Relaxed crystal structures

KPdF3 (R-3c), relaxed in r2SCAN:
{"group": "R-3c", "cell": {"a": 6.054, "c": 14.427}, "sites": [["K", "6a", 0, 0, 0.25], ["Pd", "6b", 0, 0, 0], ["F", "18e", 0.4472, 0, 0.25]]}
